Relaxed structures from a DFT study of an adatom of Se on the Se face on free-standing monolayer MoSSe (Janus 2H)

They can include metastable forms and reference structures, such as a clean host or a free molecule. Learned potentials proposed many of the starting structures, and made any amorphous part.

A slab (Mo36S36Se37, charge +2), relaxed in r2SCAN+rVV10:
109
Lattice="19.4219 0 0 -9.7109 16.8198 0 0 0 19" pbc="T T F"
Se -8.117 15.869 6.82
Se 3.246 1.864 8.948
Se 9.71 1.872 8.947
Se 12.948 1.868 8.948
Se -1.62 4.67 8.949
Se 4.856 4.675 8.946
Se 8.094 4.669 8.947
Se 11.325 4.669 8.948
Se 14.563 4.674 8.949
Se -3.242 7.472 8.946
Se -0.001 7.476 8.945
Se 3.238 7.471 8.944
Se 6.471 7.472 8.946
Se 9.71 7.476 8.948
Se 12.948 7.472 8.949
Se -4.858 10.279 8.949
Se -1.618 10.277 8.945
Se 1.615 10.276 8.944
Se 4.855 10.281 8.943
Se 8.094 10.272 8.945
Se -3.247 13.085 8.95
Se -0.003 13.085 8.944
Se 3.239 13.08 8.943
Se 6.472 13.081 8.945
Se 9.711 13.074 8.946
Se -4.855 15.896 8.948
Se -1.616 15.884 8.946
Se 1.614 15.884 8.945
Se 4.851 15.89 8.945
Se 8.085 15.889 8.946
Se -0.008 1.874 8.95
Se 6.472 1.868 8.953
Se 16.177 1.867 8.95
Se 1.616 4.662 8.95
Se 11.324 10.273 8.95
Se -6.473 13.073 8.95
Se -8.097 15.882 9.042
Mo 9.71 0.007 10.639
Mo 1.629 2.789 10.644
Mo 4.852 2.815 10.643
Mo 8.087 2.8 10.642
Mo 11.334 2.799 10.641
Mo 14.563 2.811 10.642
Mo 17.793 2.801 10.644
Mo -3.233 5.603 10.64
Mo -0.002 5.614 10.639
Mo 3.231 5.601 10.638
Mo 6.48 5.602 10.639
Mo 9.709 5.612 10.641
Mo 12.938 5.601 10.641
Mo -4.857 8.415 10.64
Mo -1.628 8.404 10.638
Mo 1.625 8.404 10.636
Mo 4.854 8.417 10.636
Mo 8.084 8.403 10.639
Mo 11.335 8.403 10.642
Mo -3.231 11.208 10.639
Mo -0.001 11.221 10.636
Mo 3.229 11.208 10.636
Mo 6.481 11.206 10.636
Mo 9.704 11.216 10.643
Mo 12.941 11.205 10.644
Mo -4.863 14.032 10.644
Mo -1.626 14.014 10.638
Mo 1.624 14.011 10.636
Mo 4.853 14.026 10.636
Mo 8.085 14.012 10.64
Mo -3.228 16.811 10.643
Mo 3.227 16.816 10.639
Mo 6.473 16.812 10.643
Mo 3.271 0.019 10.662
Mo 19.381 0.035 10.657
Mo 11.34 13.963 10.657
S -8.097 15.882 12.135
S -0.007 1.887 12.176
S 3.247 1.881 12.18
S 6.472 1.867 12.158
S 9.71 1.87 12.159
S 12.947 1.866 12.159
S 16.176 1.867 12.162
S -1.619 4.674 12.159
S 1.616 4.669 12.156
S 4.856 4.679 12.161
S 8.094 4.671 12.159
S 11.325 4.669 12.16
S 14.564 4.675 12.16
S -3.24 7.473 12.159
S -0.001 7.478 12.155
S 3.239 7.474 12.155
S 6.469 7.473 12.157
S 9.708 7.476 12.159
S 12.949 7.471 12.16
S -4.854 10.278 12.159
S -1.616 10.277 12.155
S 1.615 10.277 12.153
S 4.854 10.281 12.155
S 8.089 10.272 12.16
S 11.324 10.272 12.162
S -6.461 13.066 12.176
S -3.241 13.081 12.156
S -0.001 13.084 12.155
S 3.238 13.079 12.154
S 6.468 13.079 12.153
S 9.698 13.072 12.169
S -4.839 15.888 12.18
S -1.612 15.882 12.16
S 1.614 15.881 12.156
S 4.848 15.886 12.16
S 8.077 15.879 12.169

A slab (Mo36S36Se37, charge +1, net moment 1 μB), relaxed in r2SCAN+rVV10:
109
Lattice="19.4219 0 0 -9.7109 16.8198 0 0 0 19" pbc="T T F"
Se 8.061 15.876 6.819
Se 0.009 1.868 8.948
Se 6.474 1.871 8.949
Se 9.711 1.869 8.949
Se 16.177 1.875 8.949
Se 1.62 4.674 8.947
Se 4.858 4.67 8.949
Se 8.09 4.67 8.949
Se -3.238 7.476 8.946
Se 0.001 7.473 8.945
Se 3.236 7.473 8.947
Se 6.474 7.475 8.95
Se 12.945 7.473 8.949
Se -4.855 10.278 8.946
Se -1.621 10.277 8.945
Se 1.618 10.28 8.944
Se 4.858 10.274 8.947
Se -3.238 13.084 8.945
Se 0.001 13.081 8.944
Se 3.237 13.081 8.945
Se 6.476 13.072 8.947
Se 9.713 13.071 8.95
Se -8.089 15.892 8.949
Se -4.852 15.885 8.947
Se -1.62 15.885 8.946
Se 1.615 15.889 8.946
Se 4.849 15.891 8.947
Se 3.237 1.869 8.953
Se 12.943 1.869 8.951
Se -1.62 4.664 8.951
Se 11.327 4.673 8.951
Se 14.565 4.672 8.95
Se 9.711 7.473 8.951
Se 8.091 10.273 8.952
Se 11.328 10.277 8.951
Se -6.48 13.084 8.951
Se 8.085 15.88 9.046
Mo 6.475 0.003 10.64
Mo 1.616 2.812 10.643
Mo 4.854 2.802 10.642
Mo 8.095 2.801 10.641
Mo 11.327 2.807 10.643
Mo 14.561 2.804 10.644
Mo 17.808 2.791 10.644
Mo -3.238 5.611 10.64
Mo -0.001 5.604 10.639
Mo 3.24 5.605 10.64
Mo 6.474 5.609 10.641
Mo 9.706 5.603 10.642
Mo 12.949 5.605 10.641
Mo -1.615 8.407 10.637
Mo 1.618 8.413 10.636
Mo 4.851 8.406 10.64
Mo 8.095 8.405 10.643
Mo 11.329 8.411 10.642
Mo 14.562 8.407 10.639
Mo -6.47 11.21 10.64
Mo -3.238 11.217 10.637
Mo -0.004 11.211 10.636
Mo 3.241 11.21 10.636
Mo 6.469 11.212 10.644
Mo 9.709 11.208 10.646
Mo -8.099 14.025 10.645
Mo -4.858 14.016 10.639
Mo -1.615 14.014 10.636
Mo 1.618 14.021 10.635
Mo 4.854 14.014 10.638
Mo -6.467 16.813 10.643
Mo -0.005 16.817 10.639
Mo 3.234 16.815 10.643
Mo 0.036 0.021 10.658
Mo 16.144 0.032 10.656
Mo 8.1 13.964 10.656
S 8.089 15.883 12.139
S 0.01 1.881 12.181
S 3.238 1.869 12.164
S 6.474 1.87 12.164
S 9.71 1.866 12.164
S 12.941 1.867 12.166
S 16.178 1.886 12.18
S -1.619 4.669 12.161
S 1.62 4.679 12.165
S 4.857 4.671 12.164
S 8.089 4.669 12.165
S 11.327 4.675 12.165
S 14.567 4.675 12.165
S -3.237 7.478 12.162
S 0.002 7.475 12.161
S 3.233 7.474 12.162
S 6.471 7.475 12.165
S 9.713 7.472 12.166
S 12.946 7.474 12.164
S -4.853 10.277 12.162
S -1.62 10.277 12.159
S 1.618 10.281 12.159
S 4.853 10.273 12.164
S 8.088 10.272 12.168
S 11.332 10.277 12.165
S -6.475 13.082 12.161
S -3.237 13.084 12.16
S 0.002 13.08 12.159
S 3.234 13.08 12.157
S 6.461 13.072 12.174
S 9.724 13.067 12.181
S -8.077 15.888 12.18
S -4.849 15.883 12.165
S -1.621 15.882 12.162
S 1.614 15.885 12.164
S 4.842 15.879 12.173

A slab (Mo36S36Se37), relaxed in r2SCAN+rVV10:
109
Lattice="19.4219 0 0 -9.7109 16.8198 0 0 0 19" pbc="T T F"
Se 8.096 15.886 6.818
Se 0.008 1.871 8.954
Se 3.239 1.869 8.959
Se 6.475 1.87 8.956
Se 9.711 1.87 8.955
Se 12.946 1.87 8.957
Se 16.178 1.873 8.952
Se -1.618 4.668 8.955
Se 1.621 4.673 8.954
Se 4.857 4.672 8.956
Se 8.093 4.672 8.956
Se 11.329 4.672 8.955
Se 14.565 4.675 8.953
Se -3.236 7.475 8.952
Se 0.001 7.475 8.951
Se 3.238 7.475 8.953
Se 6.476 7.475 8.955
Se 9.711 7.475 8.956
Se 12.948 7.475 8.954
Se -4.855 10.279 8.952
Se -1.618 10.279 8.951
Se 1.619 10.279 8.951
Se 4.856 10.276 8.953
Se 8.094 10.276 8.958
Se 11.331 10.276 8.954
Se -6.478 13.084 8.955
Se -3.237 13.082 8.951
Se 0 13.082 8.951
Se 3.241 13.084 8.954
Se 6.475 13.074 8.953
Se 9.711 13.074 8.953
Se -8.085 15.891 8.955
Se -4.853 15.886 8.954
Se -1.618 15.886 8.953
Se 1.616 15.886 8.952
Se 4.849 15.89 8.953
Se 8.095 15.886 9.046
Mo 6.476 0 10.645
Mo 9.71 0 10.644
Mo 1.617 2.81 10.649
Mo 4.858 2.805 10.648
Mo 8.093 2.803 10.646
Mo 11.328 2.804 10.646
Mo 14.568 2.809 10.647
Mo 17.803 2.798 10.647
Mo -3.237 5.608 10.643
Mo 0.002 5.607 10.643
Mo 3.238 5.608 10.645
Mo 6.475 5.607 10.646
Mo 9.712 5.607 10.646
Mo 12.948 5.607 10.645
Mo -4.854 8.41 10.643
Mo -1.618 8.41 10.642
Mo 1.619 8.41 10.642
Mo 4.856 8.409 10.644
Mo 8.093 8.408 10.647
Mo 11.33 8.409 10.646
Mo -6.473 11.212 10.644
Mo -3.236 11.213 10.642
Mo 0.001 11.213 10.641
Mo 3.238 11.212 10.642
Mo 6.469 11.211 10.647
Mo 9.718 11.211 10.648
Mo -4.854 14.017 10.643
Mo -1.618 14.016 10.642
Mo 1.617 14.017 10.642
Mo 4.86 14.019 10.646
Mo 11.326 14.019 10.649
Mo -6.468 16.816 10.65
Mo 3.233 16.816 10.646
Mo 0.041 0.023 10.66
Mo 16.145 0.023 10.657
Mo 8.093 13.971 10.658
S 8.093 15.886 12.143
S 0.005 1.884 12.181
S 3.239 1.87 12.169
S 6.476 1.869 12.17
S 9.711 1.868 12.169
S 12.947 1.869 12.167
S 16.179 1.883 12.181
S -1.618 4.673 12.164
S 1.62 4.678 12.169
S 4.856 4.674 12.17
S 8.093 4.672 12.169
S 11.33 4.673 12.169
S 14.567 4.677 12.168
S -3.236 7.476 12.166
S 0 7.477 12.165
S 3.236 7.477 12.167
S 6.474 7.475 12.169
S 9.712 7.475 12.17
S 12.95 7.476 12.167
S -4.853 10.279 12.166
S -1.617 10.279 12.164
S 1.619 10.279 12.165
S 4.852 10.276 12.168
S 8.093 10.278 12.168
S 11.334 10.275 12.17
S -6.473 13.082 12.165
S -3.236 13.081 12.166
S 0 13.081 12.165
S 3.237 13.082 12.163
S 6.464 13.071 12.18
S 9.721 13.071 12.182
S -8.076 15.882 12.182
S -4.849 15.882 12.17
S -1.617 15.884 12.167
S 1.614 15.883 12.168
S 4.84 15.882 12.18

A slab (Mo36S36Se37), relaxed in HSE06:
109
Lattice="19.289 0 0 -9.6445 16.7047 0 0 0 19" pbc="T T F"
Se 8.038 15.777 6.821
Se 0.008 1.86 8.967
Se 3.217 1.857 8.973
Se 6.43 1.857 8.97
Se 9.644 1.857 8.969
Se 12.857 1.857 8.972
Se 16.067 1.861 8.966
Se -1.607 4.636 8.969
Se 1.61 4.642 8.968
Se 4.824 4.64 8.97
Se 8.037 4.64 8.97
Se 11.251 4.64 8.97
Se 14.465 4.642 8.967
Se -3.215 7.424 8.965
Se 0 7.424 8.965
Se 3.216 7.424 8.967
Se 6.431 7.423 8.97
Se 9.644 7.424 8.97
Se 12.859 7.424 8.968
Se -4.823 10.209 8.965
Se -1.607 10.208 8.965
Se 1.608 10.209 8.965
Se 4.822 10.205 8.967
Se 8.037 10.206 8.972
Se 11.253 10.206 8.968
Se -6.433 12.995 8.969
Se -3.215 12.993 8.965
Se 0 12.993 8.965
Se 3.218 12.994 8.968
Se 6.43 12.983 8.967
Se 9.645 12.983 8.967
Se -8.029 15.781 8.967
Se -4.819 15.777 8.968
Se -1.607 15.778 8.967
Se 1.604 15.777 8.967
Se 4.814 15.781 8.966
Se 8.038 15.777 9.054
Mo -3.216 5.569 10.649
Mo 0.002 5.569 10.649
Mo -4.821 8.353 10.648
Mo -1.607 8.352 10.647
Mo 1.607 8.353 10.648
Mo -6.429 11.135 10.649
Mo -3.215 11.137 10.647
Mo 0 11.137 10.647
Mo 3.215 11.135 10.649
Mo -4.821 13.921 10.649
Mo -1.607 13.92 10.648
Mo 1.606 13.921 10.649
Mo 0.037 0.021 10.662
Mo 6.431 0 10.651
Mo 9.644 0 10.651
Mo 16.037 0.021 10.661
Mo 1.606 2.79 10.654
Mo 4.824 2.785 10.654
Mo 8.037 2.784 10.653
Mo 11.25 2.785 10.653
Mo 14.468 2.79 10.653
Mo 17.682 2.779 10.653
Mo 3.216 5.569 10.651
Mo 6.43 5.568 10.653
Mo 9.645 5.568 10.653
Mo 12.859 5.569 10.651
Mo 4.822 8.351 10.651
Mo 8.037 8.35 10.653
Mo 11.252 8.351 10.651
Mo 6.424 11.134 10.653
Mo 9.651 11.134 10.654
Mo 4.827 13.923 10.652
Mo 8.037 13.878 10.661
Mo 11.248 13.923 10.653
Mo -6.425 16.701 10.654
Mo 3.21 16.701 10.653
S 8.037 15.777 12.141
S 0.005 1.87 12.179
S 3.216 1.857 12.168
S 6.431 1.856 12.169
S 9.644 1.855 12.168
S 12.858 1.857 12.167
S 16.069 1.869 12.178
S -1.607 4.64 12.163
S 1.608 4.646 12.168
S 4.822 4.641 12.168
S 8.037 4.64 12.168
S 11.252 4.641 12.168
S 14.466 4.645 12.168
S -3.214 7.425 12.164
S 0 7.425 12.164
S 3.213 7.425 12.166
S 6.429 7.424 12.168
S 9.645 7.424 12.168
S 12.861 7.425 12.166
S -4.821 10.208 12.164
S -1.607 10.208 12.162
S 1.607 10.209 12.164
S 4.818 10.205 12.168
S 8.037 10.207 12.167
S 11.257 10.205 12.168
S -6.429 12.992 12.164
S -3.214 12.991 12.164
S 0 12.992 12.164
S 3.215 12.992 12.163
S 6.421 12.981 12.178
S 9.654 12.981 12.178
S -8.022 15.774 12.179
S -4.817 15.774 12.168
S -1.607 15.775 12.166
S 1.603 15.774 12.167
S 4.808 15.774 12.178

A slab (Mo36S36Se37, charge -1, net moment 1 μB), relaxed in r2SCAN+rVV10:
109
Lattice="19.4219 0 0 -9.7109 16.8198 0 0 0 19" pbc="T T F"
Se 8.095 15.884 6.71
Se 8.095 15.885 9.039
Se 0.002 1.865 9.051
Se 3.236 1.867 9.061
Se 6.474 1.869 9.059
Se 9.715 1.869 9.059
Se 12.953 1.868 9.061
Se 16.187 1.865 9.051
Se -1.616 4.664 9.057
Se 1.618 4.669 9.057
Se 4.857 4.671 9.059
Se 8.095 4.673 9.06
Se 11.332 4.671 9.059
Se 14.571 4.669 9.057
Se -3.234 7.475 9.055
Se 0.002 7.475 9.055
Se 3.239 7.476 9.058
Se 6.477 7.477 9.059
Se 9.712 7.477 9.059
Se 12.95 7.476 9.057
Se -4.854 10.28 9.055
Se -1.616 10.279 9.054
Se 1.622 10.28 9.055
Se 4.859 10.283 9.057
Se 8.095 10.283 9.061
Se 11.33 10.283 9.057
Se -6.479 13.086 9.057
Se -3.236 13.083 9.055
Se 0.004 13.083 9.055
Se 3.246 13.086 9.057
Se 6.48 13.085 9.052
Se 9.709 13.085 9.052
Se -8.094 15.888 9.052
Se -4.857 15.885 9.057
Se -1.616 15.886 9.057
Se 1.625 15.885 9.057
Se 4.862 15.888 9.052
Mo -1.616 2.799 10.749
Mo 8.095 2.802 10.749
Mo -3.233 5.608 10.746
Mo 0.001 5.608 10.746
Mo 3.237 5.608 10.748
Mo 6.475 5.608 10.749
Mo 9.714 5.608 10.749
Mo 12.952 5.608 10.748
Mo -4.852 8.411 10.745
Mo -1.616 8.411 10.745
Mo 1.619 8.411 10.746
Mo 4.856 8.412 10.748
Mo 11.333 8.412 10.748
Mo -6.47 11.214 10.746
Mo -3.234 11.213 10.745
Mo 0.002 11.213 10.745
Mo 3.238 11.214 10.747
Mo -8.094 14.019 10.749
Mo -4.853 14.015 10.746
Mo -1.616 14.015 10.746
Mo 1.621 14.015 10.746
Mo 4.861 14.019 10.749
Mo -3.235 16.818 10.748
Mo 0.003 16.818 10.748
Mo 3.242 0 10.751
Mo 12.948 0 10.751
Mo 1.622 2.806 10.751
Mo 4.857 2.803 10.75
Mo 11.332 2.803 10.75
Mo 14.568 2.806 10.751
Mo 8.095 8.411 10.75
Mo 6.475 11.212 10.752
Mo 9.715 11.212 10.752
Mo 8.095 14.026 10.758
Mo 6.484 16.815 10.758
Mo 9.705 16.816 10.758
S 0.001 1.869 12.274
S 3.238 1.868 12.272
S 6.476 1.867 12.271
S 9.713 1.867 12.271
S 12.951 1.868 12.272
S 16.188 1.869 12.274
S -1.616 4.67 12.269
S 1.618 4.675 12.271
S 4.856 4.673 12.271
S 8.095 4.672 12.271
S 11.334 4.673 12.271
S 14.571 4.675 12.271
S -3.234 7.477 12.268
S 0.001 7.477 12.268
S 3.236 7.477 12.27
S 6.474 7.477 12.271
S 9.715 7.477 12.271
S 12.953 7.477 12.27
S -4.851 10.28 12.268
S -1.616 10.279 12.267
S 1.619 10.28 12.268
S 4.854 10.28 12.271
S 8.095 10.281 12.272
S 11.335 10.28 12.272
S -6.473 13.083 12.269
S -3.234 13.081 12.268
S 0.002 13.081 12.268
S 3.241 13.084 12.269
S 6.476 13.084 12.274
S 9.713 13.083 12.274
S -8.091 15.885 12.274
S -4.852 15.882 12.271
S -1.616 15.883 12.27
S 1.62 15.882 12.271
S 4.859 15.886 12.274
S 8.095 15.886 12.29

A slab (Mo36S36Se37, charge -2), relaxed in r2SCAN+rVV10:
109
Lattice="19.4219 0 0 -9.7109 16.8198 0 0 0 19" pbc="T T F"
Se 9.693 14.946 6.735
Se 0 1.859 9.03
Se 3.232 1.853 9.049
Se 16.191 1.852 9.049
Se -1.618 4.666 9.043
Se 1.618 4.666 9.043
Se 4.854 4.667 9.05
Se -3.238 7.474 9.044
Se 0 7.475 9.039
Se 3.239 7.474 9.044
Se 6.477 7.48 9.05
Se 12.945 7.479 9.05
Se -4.86 10.282 9.043
Se -1.618 10.279 9.039
Se 1.619 10.279 9.039
Se 4.86 10.282 9.043
Se 8.104 10.292 9.049
Se 11.318 10.292 9.049
Se -6.483 13.087 9.03
Se -3.242 13.084 9.043
Se 0 13.084 9.044
Se 3.243 13.084 9.043
Se 6.483 13.087 9.03
Se 9.711 13.121 8.959
Se -8.123 15.867 8.965
Se -4.872 15.888 9.049
Se 4.873 15.889 9.049
Se 8.127 15.865 8.958
Se 6.469 1.866 9.057
Se 9.711 1.869 9.055
Se 12.953 1.866 9.057
Se 8.093 4.672 9.055
Se 11.33 4.672 9.055
Se 14.569 4.667 9.05
Se 9.711 7.481 9.057
Se -1.623 15.886 9.05
Se 1.624 15.886 9.05
Mo -1.618 2.8 10.731
Mo 1.618 2.799 10.731
Mo 4.851 2.804 10.744
Mo 8.091 2.802 10.744
Mo 11.332 2.802 10.744
Mo 14.572 2.803 10.744
Mo -3.233 5.607 10.735
Mo 0 5.61 10.73
Mo 3.234 5.607 10.735
Mo 6.47 5.609 10.74
Mo 9.711 5.609 10.744
Mo 12.952 5.609 10.74
Mo -4.853 8.413 10.735
Mo -1.617 8.411 10.73
Mo 1.617 8.411 10.73
Mo 4.853 8.413 10.735
Mo 8.09 8.414 10.744
Mo 11.332 8.414 10.743
Mo -6.476 11.215 10.731
Mo -3.234 11.211 10.73
Mo 0 11.211 10.73
Mo 3.235 11.211 10.731
Mo 6.477 11.215 10.731
Mo -4.859 14.017 10.731
Mo -1.62 14.013 10.735
Mo 1.62 14.013 10.735
Mo 4.859 14.018 10.731
Mo 8.112 14.028 10.709
Mo 11.31 14.026 10.709
Mo -3.239 16.815 10.744
Mo 0 16.815 10.74
Mo 3.239 16.815 10.744
Mo 9.71 16.798 10.709
Mo 9.711 11.223 10.761
Mo -6.481 16.815 10.76
Mo 6.483 16.815 10.761
S 0 1.854 12.243
S -6.486 13.089 12.243
S 6.487 13.089 12.243
S 3.227 1.871 12.265
S 6.469 1.866 12.264
S 9.711 1.865 12.264
S 12.953 1.866 12.264
S 16.195 1.871 12.265
S -1.613 4.67 12.254
S 1.613 4.67 12.253
S 4.849 4.675 12.262
S 8.089 4.674 12.264
S 11.333 4.674 12.264
S 14.573 4.675 12.262
S -3.233 7.478 12.255
S 0 7.477 12.253
S 3.233 7.478 12.255
S 6.468 7.479 12.262
S 9.711 7.481 12.264
S 12.954 7.479 12.262
S -4.854 10.284 12.254
S -1.617 10.278 12.253
S 1.617 10.278 12.253
S 4.855 10.285 12.253
S 8.086 10.287 12.265
S 11.336 10.286 12.264
S -3.242 13.078 12.253
S 0 13.077 12.255
S 3.242 13.078 12.254
S 9.711 13.101 12.252
S -8.109 15.875 12.25
S -4.859 15.875 12.265
S -1.619 15.878 12.262
S 1.619 15.878 12.262
S 4.859 15.876 12.265
S 8.11 15.875 12.252

A slab (Mo36S36Se37, charge -2), relaxed in HSE06:
109
Lattice="19.289 0 0 -9.6445 16.7047 0 0 0 19" pbc="T T F"
Se 8.093 15.765 6.602
Se 8.043 15.775 8.973
Se -0.003 1.849 9.119
Se 16.076 1.849 9.12
Se 3.214 1.855 9.139
Se 6.428 1.855 9.144
Se 9.646 1.855 9.144
Se 12.86 1.856 9.14
Se -1.607 4.63 9.137
Se 1.602 4.635 9.14
Se 4.821 4.639 9.144
Se 8.037 4.64 9.147
Se 11.253 4.639 9.144
Se 14.472 4.636 9.14
Se -3.213 7.423 9.143
Se -0.001 7.423 9.143
Se 3.214 7.425 9.145
Se 6.43 7.426 9.144
Se 9.645 7.426 9.144
Se 12.861 7.425 9.144
Se -4.822 10.21 9.143
Se -1.607 10.208 9.144
Se 1.608 10.21 9.143
Se 4.824 10.216 9.14
Se 8.037 10.21 9.14
Se 11.251 10.215 9.14
Se -6.438 12.997 9.136
Se -3.216 12.992 9.143
Se 0.002 12.992 9.143
Se 3.224 12.998 9.137
Se 6.434 12.999 9.12
Se 9.639 12.998 9.12
Se -8.044 15.778 9.119
Se -4.828 15.774 9.14
Se -1.607 15.775 9.144
Se 1.614 15.774 9.14
Se 4.83 15.778 9.12
Mo 3.219 0.008 10.821
Mo 12.854 0.009 10.821
Mo 1.617 2.783 10.821
Mo 4.821 2.783 10.826
Mo 8.037 2.782 10.826
Mo 11.253 2.784 10.826
Mo 14.456 2.784 10.821
Mo 17.681 2.777 10.813
Mo -3.211 5.567 10.822
Mo -0.004 5.567 10.822
Mo 3.21 5.569 10.825
Mo 6.428 5.569 10.826
Mo 9.646 5.569 10.826
Mo 12.864 5.569 10.825
Mo -4.82 8.353 10.825
Mo -1.607 8.353 10.825
Mo 1.606 8.353 10.825
Mo 4.819 8.356 10.825
Mo 8.037 8.354 10.826
Mo 11.255 8.356 10.825
Mo -6.429 11.14 10.822
Mo -3.214 11.136 10.825
Mo 0 11.136 10.825
Mo 3.214 11.141 10.823
Mo 6.436 11.129 10.821
Mo 9.64 11.128 10.821
Mo -4.825 13.918 10.822
Mo -1.607 13.919 10.825
Mo 1.611 13.918 10.823
Mo 4.828 13.924 10.813
Mo 11.247 13.923 10.812
Mo 8.037 14.006 10.801
Mo -3.216 16.7 10.824
Mo 0.002 16.7 10.825
Mo 6.506 16.661 10.802
Mo 9.572 16.662 10.801
S -0.007 1.827 12.314
S 16.08 1.825 12.313
S 3.211 1.854 12.338
S 6.428 1.852 12.339
S 9.646 1.852 12.339
S 12.862 1.855 12.339
S -1.607 4.627 12.335
S 1.602 4.636 12.338
S 4.818 4.641 12.339
S 8.037 4.64 12.339
S 11.256 4.641 12.339
S 14.472 4.636 12.339
S -3.213 7.423 12.339
S -0.002 7.423 12.339
S 3.212 7.426 12.34
S 6.427 7.427 12.339
S 9.647 7.428 12.339
S 12.863 7.426 12.34
S -4.822 10.211 12.339
S -1.607 10.208 12.34
S 1.608 10.211 12.339
S 4.823 10.216 12.338
S 8.037 10.212 12.339
S 11.252 10.215 12.338
S -6.441 12.999 12.334
S -3.217 12.992 12.339
S 0.002 12.992 12.339
S 3.227 12.999 12.335
S 6.452 13.013 12.315
S 9.623 13.013 12.314
S -8.066 15.785 12.314
S -4.828 15.774 12.338
S -1.607 15.773 12.34
S 1.614 15.774 12.339
S 4.852 15.787 12.314
S 8.039 15.776 12.398

A slab (Mo36S36Se37), relaxed in HSE06:
109
Lattice="19.289 0 0 -9.6445 16.7047 0 0 0 19" pbc="T T F"
Se 8.037 15.776 6.822
Se 0.008 1.86 8.967
Se 3.217 1.857 8.972
Se 6.43 1.857 8.97
Se 9.644 1.857 8.97
Se 12.858 1.857 8.972
Se 16.067 1.861 8.967
Se -1.607 4.636 8.969
Se 1.61 4.642 8.968
Se 4.824 4.64 8.97
Se 8.037 4.64 8.971
Se 11.251 4.64 8.97
Se 14.465 4.642 8.968
Se -3.215 7.424 8.965
Se 0 7.424 8.965
Se 3.216 7.424 8.968
Se 6.431 7.423 8.97
Se 9.644 7.423 8.97
Se 12.859 7.424 8.968
Se -4.822 10.209 8.965
Se -1.607 10.208 8.965
Se 1.608 10.209 8.965
Se 4.822 10.205 8.968
Se 8.037 10.206 8.972
Se 11.253 10.205 8.968
Se -6.433 12.994 8.969
Se -3.215 12.993 8.965
Se 0.001 12.993 8.965
Se 3.219 12.994 8.969
Se 6.43 12.984 8.967
Se 9.645 12.984 8.967
Se -8.029 15.781 8.967
Se -4.819 15.777 8.968
Se -1.607 15.778 8.968
Se 1.605 15.777 8.968
Se 4.815 15.781 8.967
Se 8.038 15.777 9.054
Mo -3.216 5.569 10.649
Mo 0.002 5.569 10.649
Mo -4.821 8.353 10.648
Mo -1.607 8.352 10.648
Mo 1.607 8.353 10.648
Mo -6.429 11.135 10.649
Mo -3.215 11.137 10.648
Mo 0.001 11.137 10.648
Mo 3.215 11.135 10.649
Mo -4.821 13.921 10.649
Mo -1.607 13.92 10.648
Mo 1.606 13.921 10.649
Mo 0.037 0.021 10.661
Mo 6.431 0 10.651
Mo 9.644 0 10.652
Mo 16.038 0.021 10.661
Mo 1.607 2.79 10.654
Mo 4.824 2.785 10.654
Mo 8.037 2.784 10.653
Mo 11.251 2.785 10.654
Mo 14.468 2.79 10.654
Mo 17.682 2.779 10.653
Mo 3.216 5.569 10.651
Mo 6.43 5.568 10.653
Mo 9.645 5.568 10.653
Mo 12.859 5.569 10.652
Mo 4.822 8.351 10.652
Mo 8.037 8.35 10.654
Mo 11.253 8.351 10.652
Mo 6.424 11.134 10.654
Mo 9.651 11.134 10.654
Mo 4.827 13.923 10.653
Mo 8.037 13.878 10.661
Mo 11.248 13.923 10.653
Mo -6.425 16.701 10.654
Mo 3.21 16.701 10.654
S 8.038 15.777 12.141
S 0.005 1.869 12.178
S 3.216 1.857 12.167
S 6.431 1.855 12.169
S 9.644 1.855 12.169
S 12.859 1.857 12.167
S 16.069 1.869 12.178
S -1.607 4.64 12.163
S 1.608 4.645 12.168
S 4.822 4.641 12.169
S 8.037 4.64 12.169
S 11.252 4.641 12.169
S 14.467 4.645 12.168
S -3.214 7.425 12.164
S 0 7.425 12.164
S 3.214 7.425 12.166
S 6.429 7.424 12.169
S 9.646 7.424 12.169
S 12.861 7.425 12.166
S -4.821 10.208 12.164
S -1.607 10.208 12.163
S 1.607 10.208 12.164
S 4.818 10.205 12.168
S 8.037 10.207 12.167
S 11.257 10.205 12.168
S -6.429 12.992 12.164
S -3.214 12.991 12.164
S 0 12.991 12.164
S 3.215 12.992 12.164
S 6.421 12.981 12.178
S 9.654 12.981 12.178
S -8.023 15.774 12.178
S -4.817 15.774 12.168
S -1.607 15.775 12.166
S 1.603 15.774 12.168
S 4.809 15.774 12.178
